Relaxed surfaces of VIr3 (Pm-3m)

Miller indices refer to the conventional cell with roughly a = 3.8 Å. A slab's termination, or an adsorbate's site, needn't be the most stable one. Unless it was free, the lattice is the bulk crystal's, which may come from another functional.

A (111) slab (12 Ir and 4 V atoms), relaxed in RPBE:
16
Lattice="5.4465 0 0 2.7233 4.7168 0 0 0 21.2306" pbc="T T F"
Ir 4.113 2.375 7.322
Ir 6.78 2.375 7.322
Ir 5.447 4.684 7.322
V 0 0 7.431
V 5.447 3.145 9.345
Ir 1.357 0.783 9.512
Ir 4.089 0.783 9.512
Ir 2.723 3.15 9.512
Ir 5.447 1.567 11.719
Ir 4.08 3.933 11.719
Ir 6.813 3.933 11.719
V 2.723 1.572 11.886
V 0 0 13.8
Ir 2.723 0.033 13.909
Ir 1.39 2.342 13.909
Ir 4.057 2.342 13.909

A (111) slab with H2O added as an adsorbate (2 H, 12 Ir, 1 O and 4 V atoms), relaxed in RPBE with the first 8 atoms held:
19
Lattice="5.4465 0 0 2.7233 4.7168 0 0 0 21.2306" pbc="T T F"
Ir 4.113 2.375 6.072
Ir 6.78 2.375 6.072
Ir 5.447 4.684 6.072
V 0 0 6.181
V 5.447 3.145 8.095
Ir 1.357 0.783 8.262
Ir 4.089 0.783 8.262
Ir 2.723 3.15 8.262
Ir 5.447 1.561 10.479
Ir 4.078 3.935 10.472
Ir 6.813 3.935 10.471
V 2.721 1.569 10.6
Ir 2.721 0.043 12.635
Ir 1.401 2.341 12.632
Ir 4.045 2.34 12.632
V 2.724 4.702 12.643
O 5.444 0.108 14.929
H 0.762 0.715 15.019
H 4.657 0.685 15.02

A (111) slab with H2O added as an adsorbate (2 H, 12 Ir, 1 O and 4 V atoms), relaxed in RPBE with the first 8 atoms held:
19
Lattice="5.4465 0 0 2.7233 4.7168 0 0 0 21.2306" pbc="T T F"
Ir 4.113 2.375 6.072
Ir 6.78 2.375 6.072
Ir 5.447 4.684 6.072
V 0 0 6.181
V 5.447 3.145 8.095
Ir 1.357 0.783 8.262
Ir 4.089 0.783 8.262
Ir 2.723 3.15 8.262
Ir 5.446 1.566 10.471
Ir 4.08 3.933 10.471
Ir 6.812 3.932 10.471
V 2.725 1.571 10.636
V 2.725 4.715 12.559
Ir 2.724 0.034 12.655
Ir 1.392 2.339 12.653
Ir 4.055 2.339 12.654
H 2.985 2.146 15.898
O 3.29 2.823 16.525
H 3.939 2.352 17.071

A (111) slab with NH3 added as an adsorbate (3 H, 12 Ir, 1 N and 4 V atoms), relaxed in RPBE with the first 8 atoms held:
20
Lattice="5.4465 0 0 2.7233 4.7168 0 0 0 21.2306" pbc="T T F"
Ir 4.113 2.375 6.072
Ir 6.78 2.375 6.072
Ir 5.447 4.684 6.072
V 0 0 6.181
V 5.447 3.145 8.095
Ir 1.357 0.783 8.262
Ir 4.089 0.783 8.262
Ir 2.723 3.15 8.262
Ir 5.447 1.565 10.473
Ir 4.078 3.936 10.473
Ir 6.816 3.936 10.473
V 2.723 1.574 10.588
Ir 2.723 0.046 12.629
Ir 1.4 2.339 12.628
Ir 4.047 2.339 12.628
V 5.447 0.004 12.662
N 5.447 0.006 14.916
H 0.835 0.489 15.252
H 4.611 0.489 15.252
H 2.723 3.759 15.251

A (111) slab with NH3 added as an adsorbate (3 H, 12 Ir, 1 N and 4 V atoms), relaxed in RPBE with the first 8 atoms held:
20
Lattice="5.4465 0 0 2.7233 4.7168 0 0 0 21.2306" pbc="T T F"
Ir 4.113 2.375 6.072
Ir 6.78 2.375 6.072
Ir 5.447 4.684 6.072
V 0 0 6.181
V 5.447 3.145 8.095
Ir 1.357 0.783 8.262
Ir 4.089 0.783 8.262
Ir 2.723 3.15 8.262
Ir 5.434 1.558 10.485
Ir 4.065 3.927 10.485
Ir 6.799 3.926 10.46
V 2.722 1.572 10.66
V 5.443 0.001 12.522
Ir 2.716 0.03 12.655
Ir 1.383 2.338 12.653
Ir 4.099 2.368 12.716
N 4.031 2.335 14.953
H 3.135 1.917 15.218
H 4.8 1.777 15.33
H 4.095 3.288 15.319
